Relaxed structures from a DFT study of these cases:
- a 2-atom Mo cluster on graphene
- a single Mo adatom on graphene
- a 3-atom Mo cluster on graphene
- a 4-atom Mo cluster on graphene
- a 5-atom Mo cluster on graphene
- a 6-atom Mo cluster on graphene

They can include metastable forms and reference structures, such as a clean host or a free molecule. Learned potentials proposed many of the starting structures, and made any amorphous part.

A slab (C50Mo5, net moment 0.8 μB), relaxed in r2SCAN+rVV10:
55
Lattice="12.2745 0 0 6.1372 10.63 0 0 0 18.5" pbc="T T F"
C 12.261 0.011 1.863
C 11.032 0.724 1.882
C 11.039 2.147 1.924
C 7.373 8.497 1.938
C 6.131 9.211 1.904
C 8.612 9.202 1.94
C 2.471 0.001 1.981
C 7.361 0.002 2.039
C 9.806 0.006 1.979
C 1.234 0.716 1.958
C 3.695 0.71 2.023
C 6.137 0.71 2.04
C 8.575 0.719 2.014
C 3.689 2.13 2.044
C 6.137 2.126 2.036
C 8.585 2.129 1.991
C 13.502 2.143 1.994
C 2.457 2.841 2.045
C 4.91 2.835 2.046
C 7.361 2.835 2.014
C 9.817 2.84 1.963
C 12.27 2.845 1.965
C 4.909 4.252 2.038
C 7.364 4.251 2.006
C 9.82 4.255 1.987
C 12.275 4.257 2.001
C 14.729 4.256 2.05
C 3.684 4.959 2.046
C 6.137 4.956 2.011
C 8.591 4.957 1.997
C 11.047 4.96 1.998
C 13.503 4.962 2.034
C 3.683 6.374 2.031
C 6.136 6.369 1.984
C 8.596 6.372 1.988
C 11.052 6.376 2.013
C 13.503 6.377 2.044
C 4.907 7.071 1.999
C 7.369 7.071 1.969
C 9.83 7.078 1.995
C 12.278 7.085 2.034
C 14.727 7.085 2.045
C 9.837 8.495 1.991
C 12.278 8.501 2.042
C 14.717 8.497 2.045
C 17.171 8.493 1.969
C 11.056 9.211 2.024
C 13.501 9.211 2.047
C 15.945 9.208 2.001
C 11.054 10.629 2.029
Mo 17.416 10.047 3.881
Mo 7.643 8.915 4.218
Mo 1.339 0.532 4.273
Mo 5.894 8.063 5.519
Mo 5.931 10.183 6.077

A slab (C50Mo5, net moment 2.2 μB), relaxed in r2SCAN+rVV10:
55
Lattice="12.2745 0 0 6.1372 10.63 0 0 0 18.5" pbc="T T F"
C 15.956 9.228 1.841
C 9.812 0.021 1.868
C 8.578 0.724 1.918
C 3.684 6.354 1.935
C 4.912 7.075 1.927
C 4.914 8.509 1.869
C 0.011 0.009 1.99
C 2.457 0.002 2.048
C 4.907 0.002 2.033
C 7.356 0.009 1.954
C 1.238 0.715 2.045
C 3.681 0.71 2.045
C 6.131 0.711 1.995
C 11.049 0.723 1.963
C 3.681 2.123 2.036
C 6.136 2.126 1.994
C 8.589 2.13 1.961
C 11.047 2.144 2.015
C 2.455 2.832 2.049
C 4.909 2.831 2.011
C 7.362 2.835 1.983
C 9.82 2.841 1.994
C 12.274 2.838 2.047
C 2.451 4.243 2.036
C 4.913 4.239 1.991
C 7.37 4.249 1.992
C 9.821 4.254 2.022
C 3.682 4.945 1.994
C 6.142 4.954 1.98
C 8.595 4.959 2.007
C 13.499 4.954 2.049
C 6.15 6.365 1.958
C 8.598 6.375 2.012
C 13.494 6.369 2.047
C 7.374 7.082 1.979
C 9.821 7.086 2.045
C 14.721 7.076 2.002
C 7.38 8.497 1.998
C 12.268 8.507 2.047
C 14.719 8.507 1.955
C 6.152 9.216 1.962
C 8.594 9.21 2.035
C 13.487 9.221 1.981
C 1.229 2.127 2.053
C 12.273 4.252 2.056
C 11.047 4.96 2.051
C 11.047 6.377 2.061
C 12.268 7.082 2.061
C 9.821 8.502 2.051
C 11.043 9.216 2.052
Mo 16.96 9.761 3.827
Mo 4.427 7.038 4.205
Mo 14.794 8.189 4.251
Mo 5.981 8.175 5.575
Mo 16.331 9.179 6.007

A slab (C50Mo5, net moment 0.5 μB), relaxed in PBEsol:
55
Lattice="12.294 0 0 6.147 10.6469 0 0 0 18.5294" pbc="T T F"
C 9.827 8.506 1.585
C 11.079 9.228 1.582
C 11.078 6.362 1.75
C 9.841 7.086 1.709
C 12.31 7.074 1.746
C 12.302 8.508 1.704
C 2.451 0.023 1.843
C 3.672 0.727 1.842
C 4.925 0.009 1.857
C 1.22 0.72 1.937
C 3.684 2.142 1.935
C 13.521 2.135 1.941
C 2.456 2.845 1.94
C 12.293 4.253 1.91
C 11.069 4.945 1.894
C 13.529 4.967 1.909
C 13.541 6.373 1.891
C 8.595 9.225 1.861
C 12.287 0.007 2.036
C 6.145 0.731 2.039
C 11.066 2.13 2.043
C 4.915 2.849 2.034
C 12.291 2.837 1.968
C 2.463 4.261 1.967
C 9.837 4.252 2.022
C 3.687 4.968 2.041
C 14.758 7.093 2.019
C 7.359 8.53 2.041
C 11.063 0.711 2.092
C 6.146 2.143 2.101
C 9.836 2.837 2.083
C 4.918 4.261 2.091
C 8.613 4.958 2.122
C 3.689 6.387 2.081
C 8.62 6.399 2.093
C 14.758 8.506 2.119
C 6.136 9.234 2.102
C 13.507 9.221 2.089
C 7.378 0.003 2.185
C 9.836 0.004 2.173
C 8.616 0.714 2.2
C 8.609 2.132 2.167
C 7.38 2.844 2.171
C 7.383 4.26 2.179
C 6.144 4.97 2.172
C 6.139 6.382 2.199
C 4.914 7.096 2.165
C 7.374 7.099 2.183
C 17.205 8.516 2.17
C 15.978 9.222 2.178
Mo 10.916 8.073 3.486
Mo 8.67 9.047 4.114
Mo 11.186 10.503 4.11
Mo 8.664 6.956 4.296
Mo 13.008 9.476 4.292

A slab (C50Mo5, net moment 0.3 μB), relaxed in rev-vdW-DF2:
55
Lattice="12.3195 0 0 6.1598 10.669 0 0 0 18.5679" pbc="T T F"
C 9.851 8.526 1.686
C 11.098 9.246 1.683
C 11.101 6.377 1.798
C 9.862 7.104 1.784
C 12.333 7.089 1.795
C 12.324 8.526 1.779
C 2.46 0.019 1.924
C 3.681 0.724 1.922
C 12.319 4.262 1.929
C 11.093 4.957 1.915
C 13.556 4.977 1.928
C 13.567 6.386 1.912
C 4.935 0.005 1.961
C 12.314 0.004 2.04
C 1.226 0.719 1.977
C 6.167 0.732 2.025
C 3.692 2.143 1.975
C 11.089 2.135 2.035
C 13.55 2.138 1.973
C 2.462 2.848 1.972
C 12.316 2.842 1.982
C 4.927 2.852 2.038
C 2.468 4.269 1.98
C 9.855 4.262 2.018
C 3.694 4.979 2.032
C 14.788 7.11 2.014
C 7.37 8.539 2.027
C 8.616 9.243 1.965
C 7.4 0.013 2.109
C 9.857 0.002 2.124
C 8.632 0.718 2.127
C 11.086 0.711 2.074
C 6.163 2.146 2.07
C 8.626 2.139 2.112
C 9.857 2.845 2.059
C 7.398 2.851 2.119
C 4.928 4.269 2.073
C 7.397 4.27 2.135
C 6.157 4.979 2.124
C 8.628 4.969 2.106
C 3.695 6.401 2.056
C 6.15 6.398 2.126
C 8.627 6.412 2.121
C 4.922 7.113 2.11
C 7.376 7.112 2.109
C 14.79 8.527 2.102
C 17.24 8.533 2.117
C 6.147 9.249 2.071
C 13.54 9.249 2.116
C 16.011 9.242 2.133
Mo 10.943 8.084 3.609
Mo 8.688 8.988 4.287
Mo 11.281 10.489 4.282
Mo 8.734 6.906 4.413
Mo 13.068 9.416 4.408

A slab (C50Mo5, net moment 0.1 μB), relaxed in PBEsol:
55
Lattice="12.294 0 0 6.147 10.6469 0 0 0 18.5294" pbc="T T F"
C 9.829 0.023 1.823
C 15.985 9.248 1.805
C 8.592 0.727 1.896
C 11.068 0.727 1.939
C 8.602 2.136 1.934
C 4.919 7.088 1.944
C 17.214 8.523 1.885
C 0.011 0.01 1.996
C 7.368 0.008 1.954
C 6.141 0.712 1.992
C 1.231 2.131 2.045
C 3.687 2.124 2.03
C 6.146 2.128 1.98
C 11.065 2.151 1.99
C 2.459 2.834 2.042
C 4.917 2.832 2
C 7.374 2.841 1.965
C 9.836 2.848 1.965
C 12.294 2.844 2.031
C 2.455 4.248 2.034
C 4.92 4.243 1.984
C 7.38 4.257 1.982
C 9.836 4.263 2.003
C 12.293 4.261 2.046
C 3.688 4.945 2
C 6.15 4.962 1.979
C 8.607 4.969 1.999
C 11.063 4.968 2.041
C 3.689 6.36 1.973
C 6.158 6.376 1.972
C 8.61 6.386 2.021
C 7.384 7.094 2.003
C 7.39 8.511 2.042
C 14.756 8.525 1.987
C 6.16 9.234 1.998
C 13.508 9.238 2.008
C 11.063 10.646 2.043
C 2.462 0 2.065
C 1.241 0.717 2.052
C 3.687 0.708 2.051
C 13.521 4.962 2.051
C 11.064 6.388 2.066
C 13.516 6.378 2.067
C 9.835 7.097 2.059
C 12.286 7.093 2.078
C 14.745 7.085 2.052
C 9.835 8.514 2.074
C 12.289 8.519 2.074
C 8.608 9.224 2.066
C 11.06 9.228 2.074
Mo 16.946 9.852 3.785
Mo 4.326 7.131 4.149
Mo 14.747 8.376 4.197
Mo 5.906 8.245 5.485
Mo 16.296 9.241 5.958

A slab (C50Mo5), relaxed in rev-vdW-DF2:
55
Lattice="12.3195 0 0 6.1598 10.669 0 0 0 18.5679" pbc="T T F"
C 9.851 0.021 1.844
C 16.018 9.267 1.832
C 8.611 0.728 1.911
C 11.091 0.729 1.947
C 8.621 2.14 1.948
C 17.25 8.543 1.9
C 0.011 0.009 1.994
C 7.384 0.007 1.967
C 6.155 0.713 2.005
C 1.234 2.134 2.047
C 3.695 2.128 2.043
C 6.159 2.133 1.997
C 11.088 2.155 1.994
C 2.464 2.839 2.047
C 4.927 2.838 2.016
C 7.389 2.846 1.981
C 12.32 2.85 2.031
C 9.856 2.853 1.973
C 2.459 4.257 2.034
C 4.929 4.253 2
C 7.395 4.266 1.994
C 9.857 4.272 2.008
C 12.319 4.269 2.04
C 3.695 4.957 2.007
C 6.162 4.973 1.991
C 8.624 4.979 2.004
C 11.087 4.979 2.038
C 13.55 4.972 2.04
C 3.694 6.376 1.979
C 6.17 6.39 1.978
C 8.626 6.4 2.019
C 13.546 6.393 2.048
C 4.929 7.105 1.967
C 7.398 7.109 2
C 14.774 7.096 2.032
C 7.404 8.529 2.03
C 14.788 8.541 2.013
C 6.174 9.254 1.986
C 13.537 9.256 2.017
C 2.467 -0.001 2.063
C 1.244 0.718 2.05
C 3.695 0.709 2.059
C 11.088 6.403 2.058
C 9.855 7.112 2.053
C 12.311 7.109 2.064
C 9.855 8.532 2.067
C 12.314 8.536 2.068
C 8.625 9.243 2.057
C 11.083 9.247 2.072
C 11.086 10.668 2.05
Mo 16.994 9.88 3.859
Mo 4.329 7.133 4.216
Mo 14.802 8.433 4.271
Mo 5.966 8.245 5.504
Mo 16.373 9.277 6.033

A slab (C50Mo6), relaxed in r2SCAN+rVV10:
56
Lattice="12.2745 0 0 6.1372 10.63 0 0 0 18.5" pbc="T T F"
C 7.388 4.236 1.801
C 8.615 4.947 1.798
C 6.154 4.951 1.772
C 6.155 6.368 1.757
C 8.618 6.366 1.806
C 7.381 7.077 1.775
C 8.594 2.121 1.945
C 7.373 2.816 1.918
C 9.824 2.833 1.936
C 9.836 4.242 1.886
C 11.05 4.958 1.939
C 9.839 7.088 1.926
C 7.362 0.001 2.033
C 9.809 0.006 2.023
C 8.584 0.71 2.002
C 11.037 0.721 2.034
C 6.148 2.114 2.02
C 11.046 2.132 2.005
C 12.269 2.839 2.025
C 4.924 4.243 1.992
C 12.268 4.252 2.007
C 3.657 4.962 2.014
C 13.487 4.964 2.038
C 11.052 6.379 1.951
C 13.49 6.385 2.026
C 4.912 7.086 2.044
C 12.269 7.093 2.007
C 7.38 8.495 1.999
C 9.836 8.501 2.03
C 12.274 8.506 2.037
C 14.716 8.512 2.039
C 6.123 9.234 2.021
C 13.494 9.217 2.038
C 2.457 0.008 2.117
C 12.268 0.022 2.052
C 1.23 0.721 2.083
C 3.681 0.709 2.127
C 6.136 0.703 2.061
C 3.677 2.122 2.113
C 13.499 2.128 2.072
C 2.445 2.827 2.082
C 4.913 2.819 2.069
C 14.708 4.248 2.053
C 15.936 6.376 2.087
C 14.703 7.098 2.053
C 17.176 8.523 2.089
C 8.606 9.217 2.082
C 11.051 9.216 2.067
C 15.933 9.229 2.052
C 11.048 10.629 2.099
Mo 7.071 5.832 3.766
Mo 5.167 4.125 4.197
Mo 5.07 6.995 4.217
Mo 7.613 8.334 4.196
Mo 3.326 5.216 4.257
Mo 5.751 9.39 4.261

A slab (C50Mo6), relaxed in r2SCAN+rVV10:
56
Lattice="12.2745 0 0 6.1372 10.63 0 0 0 18.5" pbc="T T F"
C 7.366 4.234 1.625
C 7.365 2.833 1.697
C 8.602 2.12 1.826
C 9.843 2.83 1.817
C 9.845 4.241 1.836
C 8.6 4.948 1.774
C 6.128 4.954 1.778
C 11.066 2.119 1.92
C 4.887 4.248 1.897
C 6.122 6.378 1.887
C 4.889 7.095 1.941
C 7.36 7.1 1.944
C 12.276 0.007 2.047
C 8.594 0.694 1.978
C 11.053 0.708 1.984
C 1.231 2.127 2.036
C 6.144 2.136 1.988
C 2.452 2.838 2.043
C 4.892 2.838 1.984
C 12.284 2.834 1.974
C 12.284 4.249 1.986
C 14.724 4.252 2.018
C 3.664 4.963 1.966
C 11.063 4.961 1.962
C 13.5 4.96 2.029
C 8.602 6.369 1.964
C 15.944 6.383 1.97
C 14.722 7.088 2.037
C 17.173 8.506 2.003
C 6.13 9.224 2.048
C 15.951 9.209 2.036
C 15.958 10.625 2.01
C 2.459 0.013 2.123
C 1.228 0.715 2.066
C 3.681 0.714 2.134
C 6.138 0.702 2.096
C 3.677 2.13 2.069
C 11.067 6.366 2.078
C 13.502 6.375 2.059
C 9.82 7.081 2.144
C 12.278 7.082 2.112
C 7.362 8.527 2.056
C 14.725 8.501 2.06
C 8.597 9.231 2.127
C 13.496 9.207 2.109
C 13.497 10.621 2.065
C 4.91 0.004 2.168
C 9.819 8.52 2.18
C 12.275 8.503 2.155
C 11.047 9.217 2.194
Mo 8.352 4.649 4.013
Mo 6.032 4.953 4.005
Mo 8.676 2.186 4.114
Mo 7.227 7.24 4.153
Mo 6.546 2.452 4.265
Mo 9.339 6.865 4.375

A slab (C50Mo6), relaxed in r2SCAN+rVV10:
56
Lattice="12.2745 0 0 6.1372 10.63 0 0 0 18.5" pbc="T T F"
C 1.247 0.698 1.781
C 7.389 8.486 1.819
C 6.156 9.201 1.784
C 8.615 9.2 1.808
C 6.157 10.619 1.758
C 8.62 10.618 1.815
C 3.703 0.711 1.928
C 7.373 7.068 1.936
C 9.822 7.085 1.945
C 9.836 8.495 1.895
C 11.05 9.211 1.942
C 4.915 0.002 1.952
C 7.353 0.007 2.014
C 6.133 0.715 2.001
C 8.566 0.72 2.03
C 11.047 0.709 2.02
C 1.242 2.116 2.003
C 3.699 2.125 2.029
C 6.137 2.129 2.03
C 8.58 2.133 2.017
C 7.358 2.839 2.027
C 9.796 2.852 2.029
C 12.261 2.857 2.006
C 7.362 4.251 2.033
C 9.808 4.259 2.014
C 12.267 4.274 2.048
C 8.584 4.962 2.004
C 11.037 4.974 2.031
C 6.146 6.364 2.035
C 8.592 6.373 1.957
C 11.044 6.386 2.008
C 12.268 7.09 2.026
C 4.926 8.496 2.005
C 12.267 8.503 2.007
C 13.485 9.215 2.033
C 15.931 9.213 2.013
C 11.038 2.145 2.064
C 2.469 2.839 2.083
C 4.914 2.838 2.066
C 4.911 4.251 2.104
C 14.731 4.259 2.121
C 3.682 4.961 2.134
C 6.137 4.955 2.07
C 13.504 4.973 2.085
C 13.498 6.38 2.074
C 15.951 6.373 2.122
C 4.913 7.072 2.085
C 14.72 7.079 2.087
C 14.707 8.5 2.052
C 15.936 10.628 2.07
Mo 7.053 10.109 3.789
Mo 11.18 0.632 4.192
Mo 1.436 1.982 4.211
Mo 11.845 3.036 4.235
Mo 5.156 8.396 4.21
Mo 15.579 9.475 4.245

A slab (C50Mo6), relaxed in r2SCAN+rVV10:
56
Lattice="12.2745 0 0 6.1372 10.63 0 0 0 18.5" pbc="T T F"
C 2.451 0.03 1.814
C 4.913 0.03 1.815
C 3.683 0.735 1.806
C 9.82 8.527 1.757
C 8.592 9.235 1.778
C 11.048 9.235 1.78
C 1.215 0.725 1.931
C 6.15 0.725 1.932
C 3.682 2.144 1.894
C 2.455 2.838 1.944
C 4.91 2.838 1.943
C 7.372 0.015 2.033
C 12.268 0.015 2.032
C 6.142 2.129 1.955
C 8.594 2.124 2.035
C 11.045 2.124 2.035
C 13.498 2.129 1.956
C 7.368 2.827 2.004
C 9.82 2.827 2.031
C 12.271 2.827 2.005
C 2.46 4.246 2.008
C 4.905 4.246 2.007
C 7.365 4.238 2.015
C 9.819 4.238 2.021
C 12.274 4.239 2.017
C 6.131 4.945 2.031
C 8.589 4.932 2.032
C 11.05 4.932 2.033
C 13.508 4.945 2.033
C 3.682 4.954 2.025
C 6.122 6.361 2.047
C 7.352 7.064 2.005
C 9.819 7.087 2.02
C 12.287 7.064 2.01
C 7.366 8.522 1.998
C 12.273 8.522 2.002
C 9.82 0.002 2.106
C 8.597 0.711 2.07
C 11.042 0.711 2.07
C 3.682 6.374 2.072
C 8.58 6.361 2.067
C 11.059 6.361 2.069
C 13.517 6.361 2.05
C 4.898 7.082 2.083
C 14.741 7.082 2.085
C 14.736 8.502 2.121
C 17.177 8.502 2.119
C 6.127 9.223 2.082
C 13.513 9.223 2.084
C 15.957 9.212 2.134
Mo 9.818 9.563 3.782
Mo 7.399 6.626 4.236
Mo 12.231 6.627 4.242
Mo 9.817 7.245 4.192
Mo 7.385 8.768 4.204
Mo 12.248 8.77 4.207

A slab (C50Mo6), relaxed in r2SCAN+rVV10:
56
Lattice="12.2745 0 0 6.1372 10.63 0 0 0 18.5" pbc="T T F"
C 4.903 4.232 1.728
C 3.671 4.946 1.749
C 6.148 6.392 1.749
C 4.916 7.107 1.728
C 4.912 2.814 1.849
C 6.146 4.952 1.819
C 15.948 6.387 1.819
C 17.182 8.525 1.849
C 6.147 2.109 1.947
C 14.716 4.245 1.925
C 7.377 7.094 1.925
C 15.947 9.23 1.947
C 7.365 0 2.049
C 9.819 0.004 2.018
C 12.275 0.016 2.037
C 3.682 0.693 2.037
C 6.139 0.705 2.018
C 8.592 0.709 2.049
C 11.049 0.715 2.044
C 3.678 2.111 1.955
C 2.447 2.822 1.978
C 7.369 2.822 2.003
C 7.373 4.244 1.98
C 13.483 4.962 2.037
C 8.611 6.377 2.037
C 14.721 7.095 1.98
C 7.373 8.516 1.979
C 14.725 8.516 2.003
C 6.142 9.227 1.955
C 11.045 10.624 2.044
C 1.225 0.71 2.062
C 8.597 2.124 2.063
C 11.048 2.128 2.087
C 13.493 2.121 2.063
C 9.821 2.834 2.096
C 12.273 2.832 2.086
C 9.825 4.249 2.122
C 12.274 4.253 2.096
C 8.601 4.96 2.074
C 11.046 4.962 2.133
C 11.048 6.377 2.133
C 13.493 6.379 2.074
C 9.82 7.085 2.096
C 12.269 7.09 2.122
C 9.821 8.507 2.086
C 12.273 8.505 2.096
C 8.601 9.218 2.063
C 11.046 9.211 2.087
C 13.497 9.215 2.063
C 8.595 10.629 2.062
Mo 3.979 3.865 3.8
Mo 5.841 7.473 3.8
Mo 6.297 5.116 4.115
Mo 15.797 6.222 4.115
Mo 4.864 4.493 5.903
Mo 4.955 6.845 5.903

A slab (C50Mo6), relaxed in PBEsol:
56
Lattice="12.294 0 0 6.147 10.6469 0 0 0 18.5294" pbc="T T F"
C 9.835 8.541 1.709
C 8.602 9.253 1.734
C 11.069 9.253 1.735
C 2.455 0.032 1.8
C 4.922 0.032 1.801
C 3.688 0.739 1.794
C 1.214 0.727 1.941
C 6.162 0.727 1.942
C 3.688 2.15 1.9
C 6.152 2.133 1.967
C 13.518 2.133 1.966
C 2.458 2.843 1.955
C 4.918 2.843 1.955
C 7.38 2.831 2.016
C 9.835 2.829 2.041
C 12.29 2.831 2.016
C 7.377 4.245 2.018
C 9.835 4.242 2.011
C 12.294 4.245 2.018
C 2.463 4.254 2.026
C 4.913 4.254 2.026
C 8.604 4.939 2.017
C 11.067 4.939 2.018
C 3.688 4.963 2.047
C 6.143 4.952 2.045
C 13.528 4.952 2.046
C 8.595 6.37 2.025
C 11.075 6.37 2.026
C 7.365 7.075 1.964
C 9.835 7.096 1.956
C 12.306 7.075 1.966
C 7.382 8.535 1.972
C 12.289 8.535 1.973
C 7.381 0.015 2.062
C 9.835 0.001 2.141
C 12.289 0.015 2.061
C 8.611 0.712 2.101
C 11.06 0.712 2.1
C 8.608 2.126 2.052
C 11.062 2.126 2.052
C 3.688 6.385 2.102
C 6.135 6.373 2.06
C 13.535 6.373 2.061
C 4.905 7.095 2.113
C 14.765 7.095 2.114
C 6.14 9.235 2.119
C 13.531 9.235 2.12
C 14.76 8.512 2.153
C 17.204 8.512 2.152
C 15.982 9.225 2.17
Mo 9.835 9.585 3.685
Mo 9.834 7.275 4.113
Mo 7.411 8.797 4.138
Mo 12.257 8.797 4.139
Mo 7.414 6.655 4.165
Mo 12.254 6.654 4.167

A slab (C50Mo6), relaxed in rev-vdW-DF2:
56
Lattice="12.3195 0 0 6.1598 10.669 0 0 0 18.5679" pbc="T T F"
C 2.459 0.029 1.802
C 4.932 0.029 1.802
C 3.696 0.738 1.782
C 9.855 8.557 1.762
C 8.622 9.27 1.774
C 11.089 9.27 1.773
C 1.218 0.727 1.933
C 6.174 0.727 1.933
C 6.165 2.138 1.949
C 13.546 2.138 1.948
C 3.696 2.153 1.877
C 2.463 2.849 1.933
C 4.928 2.849 1.933
C 8.626 2.132 2.038
C 11.086 2.132 2.038
C 7.395 2.838 1.999
C 9.856 2.837 2.027
C 12.316 2.838 1.999
C 2.468 4.263 2.008
C 4.923 4.263 2.009
C 7.392 4.255 2.006
C 9.856 4.253 2.002
C 12.32 4.255 2.006
C 3.696 4.974 2.037
C 6.155 4.964 2.036
C 8.621 4.951 2.012
C 11.09 4.951 2.012
C 13.556 4.964 2.036
C 8.614 6.382 2.044
C 11.098 6.382 2.044
C 7.383 7.089 2.015
C 9.856 7.11 2.013
C 12.328 7.089 2.013
C 7.4 8.553 2.034
C 12.311 8.553 2.032
C 7.397 0.014 2.058
C 9.856 0.002 2.137
C 12.315 0.014 2.059
C 8.628 0.714 2.091
C 11.083 0.714 2.091
C 3.696 6.399 2.104
C 6.149 6.386 2.075
C 13.563 6.386 2.074
C 4.917 7.11 2.123
C 14.795 7.11 2.122
C 6.153 9.255 2.137
C 13.559 9.255 2.134
C 14.79 8.531 2.161
C 17.241 8.53 2.162
C 16.015 9.244 2.173
Mo 9.856 9.611 3.76
Mo 9.856 7.305 4.207
Mo 7.411 8.823 4.233
Mo 12.3 8.823 4.23
Mo 7.423 6.681 4.268
Mo 12.289 6.681 4.267

A slab (C50Mo6), relaxed in PBEsol:
56
Lattice="12.294 0 0 6.147 10.6469 0 0 0 18.5294" pbc="T T F"
C 4.911 4.237 1.717
C 3.677 4.953 1.737
C 6.158 6.404 1.736
C 4.925 7.12 1.717
C 4.92 2.814 1.841
C 6.153 4.959 1.819
C 15.976 6.398 1.819
C 17.209 8.543 1.841
C 6.157 2.112 1.945
C 14.74 4.25 1.92
C 7.389 7.106 1.92
C 15.972 9.245 1.944
C 9.834 0.006 2.017
C 12.294 0.017 2.042
C 3.688 0.692 2.042
C 6.148 0.704 2.017
C 11.065 0.717 2.046
C 3.684 2.113 1.954
C 2.45 2.826 1.982
C 7.38 2.826 2.01
C 7.383 4.25 1.997
C 13.505 4.97 2.043
C 8.624 6.386 2.043
C 14.746 7.107 1.997
C 7.385 8.531 1.981
C 14.749 8.531 2.01
C 6.151 9.244 1.954
C 11.064 10.64 2.046
C 7.377 0 2.051
C 1.228 0.711 2.068
C 8.605 0.71 2.051
C 8.61 2.127 2.069
C 11.065 2.133 2.092
C 13.514 2.125 2.07
C 9.837 2.839 2.103
C 12.292 2.838 2.092
C 9.841 4.256 2.133
C 12.293 4.261 2.103
C 8.614 4.968 2.086
C 11.064 4.97 2.142
C 11.066 6.387 2.142
C 13.515 6.389 2.086
C 9.836 7.096 2.103
C 12.289 7.1 2.133
C 9.837 8.519 2.092
C 12.293 8.518 2.103
C 8.616 9.232 2.07
C 11.064 9.224 2.092
C 13.519 9.23 2.069
C 8.608 10.645 2.068
Mo 3.981 3.884 3.748
Mo 5.854 7.473 3.748
Mo 6.322 5.123 4.054
Mo 15.807 6.234 4.053
Mo 4.86 4.51 5.837
Mo 4.975 6.846 5.837

A slab (C50Mo6), relaxed in rev-vdW-DF2:
56
Lattice="12.3195 0 0 6.1598 10.669 0 0 0 18.5679" pbc="T T F"
C 4.92 4.248 1.746
C 4.935 7.133 1.746
C 3.684 4.964 1.757
C 6.171 6.417 1.757
C 3.692 2.119 1.948
C 4.931 2.821 1.853
C 14.769 4.26 1.916
C 6.166 4.97 1.85
C 16.009 6.41 1.85
C 7.405 7.121 1.916
C 17.244 8.559 1.853
C 6.164 9.262 1.948
C 9.854 0.006 2.027
C 12.32 0.015 2.035
C 3.696 0.696 2.035
C 6.161 0.706 2.027
C 11.089 0.717 2.049
C 6.169 2.118 1.957
C 2.454 2.832 1.973
C 7.396 2.834 2.023
C 7.399 4.26 2.008
C 13.532 4.979 2.037
C 8.642 6.401 2.037
C 14.776 7.121 2.008
C 7.402 8.548 1.973
C 14.78 8.547 2.023
C 16.006 9.263 1.957
C 11.087 10.663 2.049
C 2.466 -0.001 2.057
C 7.392 -0.001 2.064
C 1.23 0.712 2.057
C 8.623 0.712 2.064
C 8.627 2.131 2.08
C 11.087 2.136 2.093
C 13.542 2.129 2.059
C 9.857 2.845 2.109
C 12.317 2.842 2.085
C 9.861 4.266 2.133
C 12.317 4.268 2.096
C 8.632 4.98 2.088
C 11.086 4.98 2.139
C 11.089 6.401 2.139
C 13.543 6.4 2.088
C 9.857 7.112 2.096
C 12.315 7.114 2.133
C 9.858 8.538 2.085
C 12.318 8.535 2.109
C 11.088 9.244 2.093
C 13.548 9.248 2.08
C 8.633 9.252 2.059
Mo 3.985 3.897 3.803
Mo 5.871 7.484 3.803
Mo 6.348 5.13 4.119
Mo 15.827 6.25 4.119
Mo 4.87 4.51 5.905
Mo 4.985 6.87 5.905
